Relaxed structures: amorphous As37Sb13Se50

A learned potential made each cell by melting and quenching, and DFT then relaxed it at 0 K.

A cell of the glass, with its volume free (As37Sb13Se50), relaxed in r2SCAN+rVV10:
100
Lattice="14.3516 0 0 0 14.3516 0 0 0 14.3516" pbc="T T T"
Sb 0.985 3.193 0.233
As 0.461 0.083 0.443
Se 4.282 2.708 0.475
Sb 0.42 7.628 0.616
Se 6.86 10.462 0.688
Se 3.571 12.74 0.789
As 5.728 13.862 1.184
Se 8.822 0.677 1.25
Se 12.005 9.781 1.392
Se 12.572 6.604 1.545
As 10.871 11.919 1.538
Se 9.548 4.249 1.582
Sb 4.392 10.411 1.658
Sb 12.392 4.034 2.156
Se 6.411 5.373 2.284
As 5.011 1.533 2.49
Sb 8.743 6.458 2.657
Se 12.496 13.247 2.728
Se 0.625 3.273 2.756
Se 1.504 8.406 2.909
As 4.822 7.024 3.041
As 2.914 0.444 3.145
Sb 8.603 2.19 3.389
Se 3.265 5.227 3.405
Se 9.492 11.112 3.506
Sb 14.155 11.371 3.508
Sb 11.017 9.042 3.69
Se 11.076 1.655 4.107
As 1.278 6.37 4.17
Se 7.781 13.891 4.454
Se 4.279 13.402 4.567
Se 2.551 2.039 4.944
Se 11.543 5.441 5.02
As 9.127 5.48 5.15
Se 7.224 8.69 5.21
Se 12.817 10.057 5.3
Se 0.672 13.111 5.271
As 5.496 6.999 5.414
Sb 10.149 13.394 5.759
Se 13.911 2.345 5.921
As 3.781 8.716 5.986
Sb 11.442 3.113 6.263
Se 1.93 7.204 6.349
As 9.072 7.648 6.345
As 3.786 0.65 6.418
Se 5.8 2.065 6.478
As 7.065 0.078 6.727
Se 8.966 11.503 7.297
Se 9.181 0.952 7.413
Sb 14.195 12.027 7.426
Se 2.64 3.077 7.91
Se 12.156 13.616 7.973
As 4.813 12.257 8.097
As 0.22 2.68 8.223
Se 12.973 8.177 8.164
Se 13.968 5.03 8.302
Se 6.309 5.565 8.335
Se 4.328 8.721 8.331
Se 9.849 5.107 8.611
As 8.253 6.945 8.633
Se 3.103 10.684 8.83
Se 1.359 13.549 8.924
Sb 10.816 11.62 9.194
As 6.845 11.321 9.284
As 1.589 5.563 9.699
As 6.936 3.705 9.792
As 11.197 8.151 9.802
As 0.094 8.923 9.939
Se 4.646 13.882 9.889
As 7.099 13.691 10.113
As 3.038 2.192 10.168
Sb 11.356 5.607 10.691
As 14.19 12.76 10.703
Se 10.192 13.541 10.863
Se 4.787 3.683 10.961
Se 1.466 3.723 11.248
Se 0.459 6.983 11.301
Se 12.517 9.433 11.366
As 13.86 0.736 11.471
Se 9.292 10.098 11.512
Se 5.587 10.84 11.52
Se 4.91 7.107 11.635
As 6.86 8.697 11.563
As 7.611 4.567 12.098
Se 8.773 2.439 12.239
Se 9.306 6.26 12.22
As 1.789 12.331 12.189
As 6.858 12.774 12.41
As 1.742 0.455 12.636
As 9.279 12.157 12.661
Se 12.553 12.095 13.394
As 5.464 0.945 13.541
As 12.607 0.27 13.608
Se 3.382 9.309 13.922
Se 12.767 3.298 13.958
As 4.755 7.32 14.016
As 7.105 8.33 14.027
Se 1.855 5.65 14.192
As 7.502 2.255 14.28
As 0.458 11.958 14.276

A cell of the glass, with its volume free (As37Sb13Se50), relaxed in r2SCAN+rVV10:
100
Lattice="14.3823 0 0 0 14.3823 0 0 0 14.3823" pbc="T T T"
Se 12.702 8.364 0.199
Se 8.906 12.55 0.179
Se 10.91 2.353 0.75
Se 1.67 12.737 0.666
As 4.897 14.099 0.921
As 13.937 11.761 1.128
As 0.249 9.313 1.16
Se 13.996 4.796 1.308
As 7.241 0.491 1.41
As 5.409 11.738 1.48
Sb 11.837 14.225 1.58
Se 7.84 4.12 1.704
Se 14.081 1.067 2.141
Sb 5.119 5.385 2.139
Se 6.325 7.68 2.148
As 12.671 3.029 2.321
Sb 8.712 6.576 2.295
As 7.734 12.53 2.257
Se 10.238 9.63 2.598
Se 2.916 6.966 2.679
Sb 11.9 7.591 2.694
Se 2.331 3.082 3.089
As 6.013 1.702 3.235
Se 4.376 14.28 3.298
Se 14.059 8.805 3.462
Sb 0.904 5.158 3.6
Se 10.805 0.037 3.922
Se 2.436 11.187 4.047
As 4.363 9.782 4.251
Se 5.537 4.739 4.614
Se 13.029 3.797 5.01
As 3.243 7.702 4.964
As 10.448 9.988 5.004
Se 7.473 1.147 5.067
Sb 3.249 2.516 5.496
Se 1.532 0.612 5.637
Sb 12.646 1.105 5.561
As 5.579 6.941 5.61
Se 11.351 7.877 5.55
Se 13.9 12.193 5.604
Se 8.209 9.412 5.778
As 9.552 3.369 5.885
As 6.933 11.403 6.283
Sb 1.485 10.748 6.432
As 7.194 3.001 6.645
Se 4.969 10.013 6.609
Se 2.067 4.484 6.798
As 10.364 1.286 6.948
As 14.045 4.468 7.15
As 12.136 11.769 7.21
As 3.239 12.632 7.306
Se 10.74 4.649 7.623
Se 4.969 6.165 7.808
As 5.722 0.119 7.858
As 1.836 0.112 8.014
Se 8.532 6.941 8
Se 13.745 2.393 8.306
Se 9.212 12.753 8.503
Se 3.802 1.416 8.63
Se 7.334 1.706 8.702
Se 1.313 7.31 8.72
Se 13.063 10.11 8.687
Se 12.654 13.603 8.716
As 11.33 2.613 8.845
As 10.995 8.762 8.763
As 7.349 11.261 8.762
As 6.439 7.713 9.011
Se 3.774 11.89 9.55
Se 12.273 6.871 9.581
As 8.656 5.251 9.732
As 5.909 12.989 9.839
As 1.813 9.195 10.034
As 1.182 5.48 10.278
Sb 10.978 12.508 10.446
As 3.54 5.048 11.024
Se 6.838 6.383 10.963
As 10.48 6.395 11.089
Se 3.774 8.636 11.329
As 10.62 8.895 11.296
Se 0.476 0.204 11.447
Se 10.453 0.346 11.601
Se 2.544 2.895 11.587
Se 8.515 9.998 11.555
As 0.324 12.184 11.658
Se 12.894 3.309 11.785
As 0.296 8.827 11.962
Se 0.209 6.436 12.249
Se 8.988 3.45 12.463
Sb 12.745 0.961 12.842
As 2.4 11.824 12.962
Sb 11.17 4.698 13.288
Se 3.691 5.75 13.343
As 2.403 9.288 13.289
Se 12.971 11.813 13.289
Se 5.978 2.522 13.474
As 7.278 4.568 13.736
Se 5.752 10.833 13.673
Sb 3.488 3.223 13.969
Sb 8.191 10.025 14.16
Se 9.398 6.98 14.261

A cell of the glass, with its volume free (As37Sb13Se50), relaxed in r2SCAN+rVV10:
100
Lattice="14.2991 0 0 0 14.2991 0 0 0 14.2991" pbc="T T T"
As 10.409 7.11 0.005
Se 2.709 8.308 0.169
Se 6.608 7.145 0.303
As 2.954 2.661 0.481
As 0.451 7.993 0.913
As 11.365 0.073 1.011
Se 7.852 13.411 1.292
Se 6.21 10.518 1.475
As 9.217 1.2 1.59
Sb 3.204 10.473 1.627
As 12.862 1.924 1.715
As 7.668 8.73 1.87
Se 0.603 0.553 1.97
Se 10.518 3.89 1.998
Se 6.983 4.142 2.063
Se 11.498 7.472 2.064
As 4.719 5.154 2.193
Sb 5.918 0.924 2.397
Sb 12.961 5.296 2.447
Se 0.575 10.853 2.42
Se 10.22 11.048 2.564
As 3.803 2.919 2.826
Se 4.093 13.411 2.909
Se 0.927 6.805 2.955
As 11.59 13 3.126
As 8.3 12.252 3.408
Sb 1.345 3.217 3.859
Se 6.822 7.941 3.945
Se 3.607 9.341 3.908
Sb 8.396 5.871 4.332
As 14.272 14.223 4.252
Se 12.53 1.587 4.358
Se 9.785 13.929 4.402
Sb 1.11 9.542 4.567
Se 6.727 0.829 4.88
Se 12.328 5.005 5.02
Se 1.768 1.151 5.389
As 11.671 7.273 5.421
Sb 4.656 13.599 5.471
Se 6.268 5.069 5.629
Se 1.887 4.921 5.749
Se 6.192 11.509 5.678
Se 9.262 2.93 5.824
Se 1.97 11.7 6.151
Se 9.516 6.964 6.48
As 12.801 10.109 6.697
As 7.206 3.373 7.037
Se 4.637 8.274 7.168
Se 10.556 10.896 7.19
Se 13.06 13.845 7.182
Sb 0.834 3.33 7.547
Se 12.82 7.836 7.467
As 10.626 3.724 7.654
As 2.308 8.206 7.812
Sb 5.01 10.778 7.844
As 0.774 12.711 7.989
Se 3.325 2.806 8.231
Se 6.452 13.98 8.443
As 8.606 4.755 8.666
As 11.683 12.464 8.664
As 13.648 10.897 8.899
Se 7.202 10.063 9.031
As 3.146 0.605 9.133
As 2.656 6.082 9.08
As 10.257 1.768 9.213
Se 0.415 5.286 9.232
As 2.468 9.84 9.708
Sb 8.175 12.386 9.685
Sb 9.589 7.532 9.845
Se 12.344 2.38 10.238
As 5.334 0.79 10.285
Se 8.565 3.04 10.407
As 4.38 8.459 10.577
Se 11.222 5.79 10.893
Se 10.623 9.798 10.873
Se 1.797 1.399 11.012
Se 0.925 8.629 11.137
As 4.8 12.876 11.249
Se 7.453 6.907 11.293
As 2.594 6.897 11.419
As 12.356 13.295 11.744
Se 7.078 12.698 12.001
Se 1.179 11.917 12.235
As 11.84 1.44 12.4
Sb 12.461 7.452 12.487
Se 4.96 9.675 12.527
Se 10.147 12.858 12.588
As 7.183 8.709 12.853
As 1.701 14.194 12.853
As 10.199 10.535 13.138
Se 13.692 2.356 13.507
As 3.97 13.505 13.501
Se 4.826 1.457 13.748
Se 8.416 1.728 13.685
As 13.581 12.47 13.72
Sb 7.621 4.278 13.817
Se 14.192 5.942 13.817
As 10.299 4.617 14.04
Se 12.402 10.408 14.136
Se 3.869 4.837 14.26

A cell of the glass, with its volume free (As37Sb13Se50), relaxed in r2SCAN+rVV10:
100
Lattice="14.341 0 0 0 14.341 0 0 0 14.341" pbc="T T T"
Se 9.586 1.442 0.007
Se 13.85 2.174 0.044
Se 6.606 12.752 0.524
Se 3.017 13.461 0.659
Se 12.42 9.241 0.84
As 0.856 12.578 1.046
Se 6.513 8.916 1.121
Sb 1.826 2.491 1.184
As 7.974 10.861 1.153
Sb 9.237 3.65 1.434
Se 12.33 5.557 1.37
Se 1.607 5.122 1.492
As 1.383 8.557 1.594
As 4.329 9.828 1.555
Se 11.193 12.431 1.611
As 3.873 5.867 1.857
Sb 11.609 0.632 2.274
Se 1.245 10.783 2.637
Se 7.051 2.936 2.663
Se 9.403 6.806 2.814
As 7.894 0.675 2.975
As 3.353 8.04 3.015
As 13.129 6.733 3.314
As 7.849 11.721 3.501
Se 5.513 12.148 3.696
Se 13.545 0.188 3.944
Se 3.727 2.891 4.096
Sb 7.292 7.588 4.134
Se 9.905 1.009 4.219
As 11.065 7.88 4.214
As 4.227 5.229 4.257
Sb 12.939 12.016 4.551
Sb 1.133 3.462 4.807
Se 12.754 4.811 4.76
Sb 5.987 0.18 4.898
Se 8.221 9.869 4.957
Se 2.054 5.857 5.161
Se 14.162 9.11 5.699
As 9.375 4.898 5.915
Sb 2.435 10.689 5.874
Se 10.887 12.493 6.03
As 1.668 14.316 6.118
As 11.378 6.314 6.162
Se 8.017 6.774 6.567
Se 0.393 12.257 6.557
Se 7.415 13.207 6.605
Se 6.787 2.632 6.739
Se 3.619 13.112 6.703
Sb 4.177 2.645 7.335
Se 1.16 3.235 7.472
Se 9.962 1.671 7.715
Se 4.225 5.2 7.73
As 13.554 8.607 7.919
Se 13.073 0.509 8.117
Se 2.875 9.433 8.082
As 1.062 0.969 8.338
As 9.512 3.97 8.265
Se 0.308 6.501 8.252
Se 9.838 9.665 8.311
Sb 7.593 0.755 8.367
Sb 11.634 11.561 8.368
Se 11.89 4.327 8.713
Se 6.213 9.169 8.879
As 0.853 10.039 9.219
As 8.302 11.299 9.194
As 5.968 5.294 9.361
Se 5.152 12.621 9.828
Se 4.276 1.995 9.877
Se 10.033 12.976 9.85
Sb 12.126 2.065 10.032
As 4.388 6.943 10.407
As 11.836 7.461 10.463
As 14.237 6.573 10.589
As 7.675 8.134 10.573
Se 0.125 3.057 10.819
As 5.419 10.431 10.832
Se 1.169 8.571 11.083
As 5.054 3.839 11.187
Se 8.178 2.426 11.268
Se 12.123 9.724 11.328
As 7.846 10.449 11.504
Se 3.115 5.262 11.55
Se 1.989 12.177 11.766
As 5.018 13.823 11.895
As 8.77 4.687 12.012
Se 5.965 7.486 12.192
As 0.746 1.376 12.436
Se 13.089 12.932 12.55
Se 11.083 4.344 12.683
As 11.105 6.761 12.709
As 7.361 13.446 12.654
Se 2.853 2.357 13.143
As 3.885 12.008 13.242
As 0.379 11.229 13.291
As 7.395 1.518 13.38
Sb 10.54 9.872 13.41
As 10.945 12.569 13.535
Se 7.671 4.932 14.115
As 13.139 7.167 14.108
Se 2.881 8.99 14.081

A cell of the glass, with its volume free (As37Sb13Se50), relaxed in r2SCAN+rVV10:
100
Lattice="14.3656 0 0 0 14.3656 0 0 0 14.3656" pbc="T T T"
Se 3.221 8.219 0.026
Sb 5.267 1.827 0.236
Se 2.663 11.907 0.265
Se 9.117 12.02 0.476
Sb 1.1 2.266 0.748
Se 6.185 5.188 0.91
As 14.156 6.864 0.868
As 11.384 12.683 0.937
Se 2.537 4.373 1.107
As 11.908 3.764 1.215
Se 7.059 8.706 1.388
Sb 3.842 10.078 1.682
As 7.277 0.721 1.84
As 7.971 6.491 1.796
Se 2.985 0.928 1.983
Se 14.224 13.521 2.026
Se 6.251 12.92 2.171
As 2.209 13.004 2.331
Se 11.537 1.729 2.477
Se 12.862 8.09 2.521
As 10.87 5.359 2.805
Se 11.195 11.846 3.192
As 1.637 4.603 3.358
Se 2.262 6.917 3.409
As 9.085 3.774 3.613
As 7.081 9.802 3.566
Se 1.986 10.265 3.623
As 13.435 12.291 3.963
Se 6.569 1.339 4.103
Se 9.224 8.896 4.121
As 5.11 13.749 4.17
Sb 0.334 8.337 4.338
Se 3.631 3.736 4.385
Se 12.44 4.661 4.499
As 11.034 2.679 4.719
As 8.152 5.597 5.023
Se 5.625 8.543 5.048
As 13.184 0.068 5.207
Se 1.247 0.106 5.251
Se 6.177 12.415 5.896
Se 11.801 9.604 6.152
As 10.186 6.233 6.312
Se 0.659 3.418 6.406
Sb 4.421 10.493 6.366
Se 9.275 0.164 6.572
Se 6.796 4.462 6.628
Sb 9.235 9.781 6.566
As 3.029 3.845 6.733
Se 3.193 7.112 7.128
Se 12.675 13.254 7.245
Se 3.766 1.513 7.256
As 13.972 6.638 7.449
Se 10.518 4.152 7.457
As 1.56 0.676 7.562
Sb 7.297 1.325 7.799
Se 8.831 7.553 7.829
Se 0.438 10.053 7.776
As 10.91 0.162 8.335
Se 2.657 12.971 8.339
As 14.022 4.377 8.438
As 12.506 9.744 8.453
Se 5.741 10.015 8.609
Sb 5.292 6.906 8.748
Sb 8.247 3.957 8.799
As 1.568 7.179 8.946
Se 12.482 7.444 9.16
Se 10.081 12.485 9.347
Se 5.286 4.276 9.507
Sb 0.775 11.835 9.67
Se 1.583 4.87 9.759
Se 7.232 14.248 9.988
Se 13.327 1.567 10.275
Sb 4.691 11.638 10.458
Se 3.921 7.327 10.891
Sb 5.229 1.158 11.068
Se 8.903 7.972 11.113
Se 2.451 10.507 11.12
As 7.982 11.11 11.566
As 10.948 12.779 11.589
As 11.337 1.7 11.664
Sb 4.496 4.87 11.937
As 10.982 4.159 11.958
As 0.088 0.418 12.097
Se 0.283 8.173 12.125
As 11.402 10.393 12.082
As 8.187 5.984 12.244
Se 5.857 10.434 12.446
Se 6.67 2.836 12.463
Se 13.231 4.817 12.457
Se 1.811 2.053 12.625
As 8.734 13.194 12.746
As 9.23 9.536 12.976
As 12.73 7.082 13.164
Se 5.136 14.009 13.183
As 6.013 6.592 13.303
Se 12.66 1.053 13.612
Se 12.608 10.909 14.076
As 9.86 3.799 14.2
As 9.601 6.29 14.246
As 0.901 8.908 14.342

A cell of the glass, with its volume free (As37Sb13Se50), relaxed in r2SCAN+rVV10:
100
Lattice="14.2584 0 0 0 14.2584 0 0 0 14.2584" pbc="T T T"
Se 7.228 10.504 0.127
Se 13.085 13.337 0.052
Se 2.289 4.008 0.168
As 12.22 8.527 0.163
As 14.149 3.982 0.254
Se 4.541 14.156 0.461
As 2.031 8.112 0.571
As 2.307 0.524 1.173
As 5.568 1.975 1.275
Se 4.061 9.113 1.398
Sb 11.84 0.89 1.458
Se 13.774 6.029 1.462
Se 7.895 1.391 1.723
Se 8.109 5.024 1.929
Sb 11.205 5.328 1.894
Se 13.76 2.486 2.211
Se 2.177 12.673 2.433
As 2.504 4.256 2.616
Se 4.817 4.912 2.619
Se 9.557 11.961 2.602
Se 14.21 9.895 2.791
Se 10.605 7.645 2.923
As 8.226 7.188 3.056
Se 5.816 11.763 3.176
As 2.642 1.819 3.29
Sb 14.003 12.434 3.252
As 5.009 1.386 3.602
As 7.886 10.745 3.878
Sb 8.131 3.769 4.256
Se 2.828 7.639 4.496
As 5.408 3.623 4.57
As 10.798 12.349 4.643
As 5.098 8.376 4.663
Se 11.273 0.523 4.755
As 13.048 9.159 4.793
As 4.356 10.768 4.805
Se 13.863 6.864 4.883
Se 7.753 0.056 5.108
Se 8.057 6.211 5.303
Se 11.747 4.101 5.642
Se 1.947 4.282 5.614
As 8.547 12.172 5.859
Se 14.137 12.283 5.958
As 0.667 9.977 6.174
Sb 2.854 13.701 6.24
Se 0.832 1.19 6.525
As 12.227 6.308 6.576
As 2.473 6.479 6.62
Se 5.469 11.93 6.681
Se 9.968 9.557 7.004
As 11.822 0.468 7.112
As 5.436 8.194 7.101
Se 4.32 1.393 7.231
Se 4.767 5.89 7.178
As 2.321 2.791 7.502
Sb 7.441 0.349 7.645
Se 7.854 2.964 7.641
As 11.519 2.918 7.69
Se 3.435 9.048 8.109
Se 13.863 9.192 8.199
Sb 9.674 7.39 8.434
As 2.113 12.256 8.419
Se 9.949 13.852 8.363
Se 13.526 5.798 8.561
As 13.72 3.401 8.711
Sb 11.661 10.481 8.788
Sb 5.343 10.785 9.167
As 0.36 13.819 9.221
As 7.111 5.58 9.457
Sb 9.404 2.607 9.705
Se 7.474 7.935 9.762
Se 3.848 12.762 9.973
Se 7.673 12.223 10.119
Se 3.916 3.977 10.3
Se 11.194 8.412 10.315
Se 1.679 1.154 10.52
Se 9.097 4.957 10.748
Se 6.535 1.436 10.812
Se 12.719 3.231 10.887
As 5.227 5.836 11.098
Se 14.093 12.34 11.098
As 2.501 9.456 11.558
As 6.856 13.476 11.925
Se 0.504 6.701 11.957
As 12.679 14.03 12.028
As 0.027 1.749 12.087
As 4.755 2.615 12.113
Se 4.57 10.509 12.247
As 13.626 8.88 12.403
Sb 8.822 9.518 12.498
As 2.734 7.189 12.62
Se 9.088 13.86 12.81
Se 5.932 4.529 13.002
Sb 11.041 6.333 13.419
Sb 8.593 2.019 13.54
Se 8.61 7.177 13.649
As 1.165 10.09 13.554
Se 10.931 10.436 13.699
As 5.538 8.902 13.78
Se 11.128 2.566 13.881
